Relaxed structures: P-3m1 TiSe2(0001) on Fm-3m AgBr(111)

8 cells of TiSe2(0001) on 6 of AgBr(111), with [11-20] along [11-2]; the film is strained by −0.9% and −0.9% in the plane and +1.2% along its normal. The learned potential PET-MAD placed the film on the substrate, for up to three pairs of terminations. DFT then relaxed up to 6 Å on each side of the interface, with the rest of the substrate held and the rest of the film rigid, and the same atoms of each slab alone.

The interface (42 Ag, 42 Br, 32 Se and 16 Ti atoms), relaxed in r2SCAN+rVV10:
132
Lattice="-6.0879 -3.5149 0 6.0879 -10.5445 0 0 0 46.08" pbc="T T F"
Br 4.595 -9.081 6.627
Br 2.566 -5.567 6.627
Br 0.536 -2.052 6.627
Ag 2.17 -8.139 6.823
Ag 0.141 -4.624 6.823
Ag -1.889 -1.109 6.823
Br -0.022 -9.406 7.002
Br -2.051 -5.891 7.002
Br -4.08 -2.376 7.002
Ag 1.998 -10.58 8.528
Ag -0.031 -7.065 8.528
Ag -2.061 -3.55 8.528
Ag -2.002 -10.541 8.685
Ag -4.031 -7.027 8.685
Ag -6.061 -3.512 8.685
Br 4.061 -11.713 10.29
Br 2.031 -8.198 10.29
Br 0.002 -4.683 10.29
Br 0 -11.719 10.385
Br -2.03 -8.205 10.385
Br -4.059 -4.69 10.385
Ag 0 -9.373 12
Ag 4.059 -9.373 12
Ag -2.029 -5.858 12
Ag 2.029 -5.858 12
Ag -4.059 -2.343 12
Ag 0 -2.343 12
Br 2.029 -10.544 13.657
Br 0 -7.03 13.657
Br 4.059 -7.03 13.657
Br -2.029 -3.515 13.657
Br 2.029 -3.515 13.657
Br 0 0 13.657
Ag 0 -11.716 15.314
Ag -2.029 -8.201 15.314
Ag 2.029 -8.201 15.314
Ag -4.059 -4.686 15.314
Ag 0 -4.686 15.314
Ag -2.029 -1.172 15.314
Br 0 -9.373 16.971
Br 4.059 -9.373 16.971
Br -2.029 -5.858 16.971
Br 2.029 -5.858 16.971
Br -4.059 -2.343 16.971
Br 0 -2.343 16.971
Ag 2.029 -10.544 18.628
Ag 0 -7.03 18.628
Ag 4.059 -7.03 18.628
Ag -2.029 -3.515 18.628
Ag 2.029 -3.515 18.628
Ag 0 0 18.628
Br 0 -11.716 20.285
Br -2.029 -8.201 20.285
Br 2.029 -8.201 20.285
Br -4.059 -4.686 20.285
Br 0 -4.686 20.285
Br -2.029 -1.172 20.285
Ag 0 -9.373 21.942
Ag 4.059 -9.373 21.942
Ag -2.029 -5.858 21.942
Ag 2.029 -5.858 21.942
Ag -4.059 -2.343 21.942
Ag 0 -2.343 21.942
Br -4.06 -7.007 23.536
Br 4.056 -7.047 23.532
Br -0.008 -0.021 23.544
Br 2.021 -10.547 23.606
Br 0.039 -7.016 23.62
Br -2.04 -3.517 23.602
Ag -2.013 -8.206 25.119
Ag 0.019 -11.814 25.194
Ag -4.141 -4.69 25.234
Ag 3.996 -11.714 25.344
Ag 0.031 -4.567 25.343
Ag 2.019 -8.084 25.416
Br -0.141 -9.527 26.832
Br 4.051 -9.323 26.818
Br -2.095 -5.857 26.811
Br 2.129 -5.641 26.866
Br -0.053 -2.238 26.915
Br -4.132 -2.435 26.975
Ag 0.125 -7.058 27.816
Ag 2.056 -10.505 28.177
Ag -1.918 -3.595 28.331
Se 0.276 -10.787 30.377
Se -2.787 -9.014 30.361
Se 3.282 -9.031 30.386
Se 0.259 -7.272 30.399
Se -2.807 -5.498 30.369
Se -5.841 -3.732 30.365
Se 0.259 -3.75 30.359
Se -2.79 -1.962 30.396
Ti 1.254 -12.553 31.937
Ti -1.791 -10.763 31.894
Ti 4.338 -10.771 31.934
Ti -1.789 -7.264 31.906
Ti -4.827 -5.493 31.891
Ti 1.279 -5.488 31.907
Ti -1.769 -3.753 31.939
Ti 1.28 -9.046 31.968
Se -0.761 -12.523 33.446
Se -0.768 -9.026 33.439
Se -3.809 -7.256 33.433
Se 2.292 -7.261 33.439
Se -0.751 -5.52 33.436
Se -3.799 -3.763 33.446
Se -0.752 -1.999 33.448
Se 2.295 -10.795 33.466
Se 0.252 -10.782 36.501
Se -2.792 -9.025 36.501
Se 3.296 -9.025 36.501
Se 0.252 -7.267 36.501
Se -2.792 -5.51 36.501
Se -5.836 -3.753 36.501
Se 0.252 -3.752 36.501
Se -2.792 -1.995 36.501
Ti 1.265 -12.551 38.034
Ti -1.779 -10.794 38.034
Ti 4.309 -10.794 38.034
Ti 1.265 -9.036 38.034
Ti -1.779 -7.279 38.034
Ti -4.823 -5.522 38.034
Ti 1.265 -5.522 38.034
Ti -1.779 -3.764 38.034
Se -0.762 -12.541 39.564
Se 2.282 -10.783 39.564
Se -0.762 -9.026 39.564
Se -3.806 -7.269 39.564
Se 2.282 -7.269 39.564
Se -0.762 -5.511 39.564
Se -3.806 -3.754 39.564
Se -0.762 -1.996 39.564

The strained slab of P-3m1 TiSe2(0001) alone (32 Se and 16 Ti atoms), relaxed in r2SCAN+rVV10:
48
Lattice="-6.0879 -3.5149 0 6.0879 -10.5445 0 0 0 22.4" pbc="T T F"
Se 0.238 -10.775 6.534
Se -2.806 -9.018 6.536
Se 3.282 -9.018 6.534
Se 0.238 -7.26 6.535
Se -2.806 -5.504 6.535
Se -5.85 -3.745 6.535
Se 0.238 -3.745 6.535
Se -2.806 -1.989 6.535
Ti 1.253 -12.537 8.069
Ti -1.79 -10.779 8.068
Ti 4.297 -10.778 8.069
Ti 1.253 -9.021 8.068
Ti -1.79 -7.263 8.071
Ti -4.833 -5.507 8.071
Ti 1.254 -5.507 8.07
Ti -1.789 -3.747 8.067
Se -0.773 -12.537 9.598
Se 2.271 -10.779 9.597
Se -0.773 -9.022 9.598
Se -3.817 -7.264 9.6
Se 2.271 -7.265 9.598
Se -0.773 -5.507 9.598
Se -3.817 -3.749 9.599
Se -0.774 -1.993 9.598
Se 0.241 -10.78 12.668
Se -2.803 -9.022 12.668
Se 3.285 -9.022 12.668
Se 0.241 -7.265 12.668
Se -2.803 -5.508 12.668
Se -5.847 -3.75 12.668
Se 0.241 -3.75 12.668
Se -2.803 -1.993 12.668
Ti 1.254 -12.549 14.201
Ti -1.79 -10.792 14.201
Ti 4.298 -10.792 14.201
Ti 1.254 -9.034 14.201
Ti -1.79 -7.277 14.201
Ti -4.834 -5.519 14.201
Ti 1.254 -5.519 14.201
Ti -1.79 -3.762 14.201
Se -0.773 -12.539 15.732
Se 2.271 -10.781 15.732
Se -0.773 -9.024 15.732
Se -3.817 -7.266 15.732
Se 2.271 -7.266 15.732
Se -0.773 -5.509 15.732
Se -3.817 -3.752 15.732
Se -0.773 -1.994 15.732

The interface (42 Ag, 42 Br, 32 Se and 16 Ti atoms), relaxed in r2SCAN+rVV10:
132
Lattice="-6.0879 -3.5149 0 6.0879 -10.5445 0 0 0 50.4" pbc="T T F"
Br -0.252 -9.531 7.617
Br -2.281 -6.016 7.617
Br -4.311 -2.501 7.617
Ag 1.722 -10.733 9.079
Ag -0.307 -7.218 9.079
Ag -2.336 -3.704 9.079
Ag -1.946 -10.509 9.294
Ag -3.975 -6.994 9.294
Ag -6.005 -3.479 9.294
Br 2.109 -8.158 10.528
Br 0.08 -4.643 10.528
Br -1.95 -1.129 10.528
Br -0.004 -11.725 11.118
Br -2.033 -8.211 11.118
Br -4.063 -4.696 11.118
Ag 3.96 -9.434 12.5
Ag 0.112 -9.314 12.507
Ag 1.93 -5.919 12.5
Ag -1.917 -5.799 12.507
Ag -0.099 -2.405 12.5
Ag -3.947 -2.284 12.507
Br 2.029 -10.544 14.19
Br 0 -7.03 14.19
Br 4.059 -7.03 14.19
Br -2.029 -3.515 14.19
Br 2.029 -3.515 14.19
Br 0 0 14.19
Ag 0 -11.716 15.847
Ag -2.029 -8.201 15.847
Ag 2.029 -8.201 15.847
Ag -4.059 -4.686 15.847
Ag 0 -4.686 15.847
Ag -2.029 -1.172 15.847
Br 0 -9.373 17.504
Br 4.059 -9.373 17.504
Br -2.029 -5.858 17.504
Br 2.029 -5.858 17.504
Br -4.059 -2.343 17.504
Br 0 -2.343 17.504
Ag 2.029 -10.544 19.161
Ag 0 -7.03 19.161
Ag 4.059 -7.03 19.161
Ag -2.029 -3.515 19.161
Ag 2.029 -3.515 19.161
Ag 0 0 19.161
Br 0 -11.716 20.818
Br -2.029 -8.201 20.818
Br 2.029 -8.201 20.818
Br -4.059 -4.686 20.818
Br 0 -4.686 20.818
Br -2.029 -1.172 20.818
Ag 0 -9.373 22.475
Ag 4.059 -9.373 22.475
Ag -2.029 -5.858 22.475
Ag 2.029 -5.858 22.475
Ag -4.059 -2.343 22.475
Ag 0 -2.343 22.475
Br 2.029 -10.544 24.132
Br 0 -7.03 24.132
Br 4.059 -7.03 24.132
Br -2.029 -3.515 24.132
Br 2.029 -3.515 24.132
Br 0 0 24.132
Ag -0.057 -11.755 25.763
Ag 4.121 -11.666 25.802
Ag -2.081 -8.255 25.802
Ag 2.104 -8.151 25.817
Ag -4.139 -4.722 25.768
Ag 0.056 -4.63 25.808
Br 0.033 -9.392 27.223
Br -2.06 -5.852 27.197
Br -4.049 -2.337 27.21
Br 1.861 -5.875 27.689
Br 4.035 -9.318 27.789
Br -0.135 -2.299 27.773
Ag 2.098 -10.555 29.002
Ag -0.105 -7.067 28.975
Ag -2.073 -3.549 29.013
Ag -3.916 -6.968 29.138
Ag -1.645 -10.54 29.301
Ag -5.762 -3.421 29.283
Br -1.875 -8.186 30.489
Br -3.731 -4.686 30.599
Br 0.487 -11.639 30.652
Se -4.133 -6.513 33.744
Se -1.095 -4.749 33.731
Se -4.146 -2.971 33.748
Se -1.1 -1.217 33.724
Se -1.116 -11.758 33.779
Se 1.941 -9.998 33.763
Se -1.082 -8.261 33.806
Se 1.949 -6.496 33.758
Ti -0.077 -13.529 35.279
Ti 2.96 -11.77 35.279
Ti -0.08 -10.016 35.318
Ti -3.123 -8.258 35.304
Ti 2.965 -8.261 35.321
Ti -0.075 -6.5 35.305
Ti -3.123 -4.741 35.269
Ti -0.08 -2.986 35.263
Se 0.945 -11.787 36.824
Se -2.112 -10.018 36.844
Se 3.986 -10.032 36.824
Se 0.938 -8.256 36.846
Se -2.114 -6.488 36.82
Se -5.154 -4.751 36.798
Se 0.933 -4.736 36.823
Se -2.101 -2.991 36.798
Se -1.095 -11.774 39.879
Se 1.949 -10.017 39.879
Se -1.095 -8.259 39.879
Se -4.139 -6.502 39.879
Se 1.949 -6.502 39.879
Se -1.095 -4.745 39.879
Se -4.139 -2.987 39.879
Se -1.095 -1.23 39.879
Ti -0.082 -13.544 41.412
Ti 2.962 -11.786 41.412
Ti -0.082 -10.029 41.412
Ti -3.126 -8.271 41.412
Ti 2.962 -8.271 41.412
Ti -0.082 -6.514 41.412
Ti -3.126 -4.756 41.412
Ti -0.082 -2.999 41.412
Se 0.935 -11.776 42.943
Se -2.109 -10.018 42.943
Se 3.979 -10.018 42.943
Se 0.935 -8.261 42.943
Se -2.109 -6.503 42.943
Se -5.153 -4.746 42.943
Se 0.935 -4.746 42.943
Se -2.109 -2.989 42.943
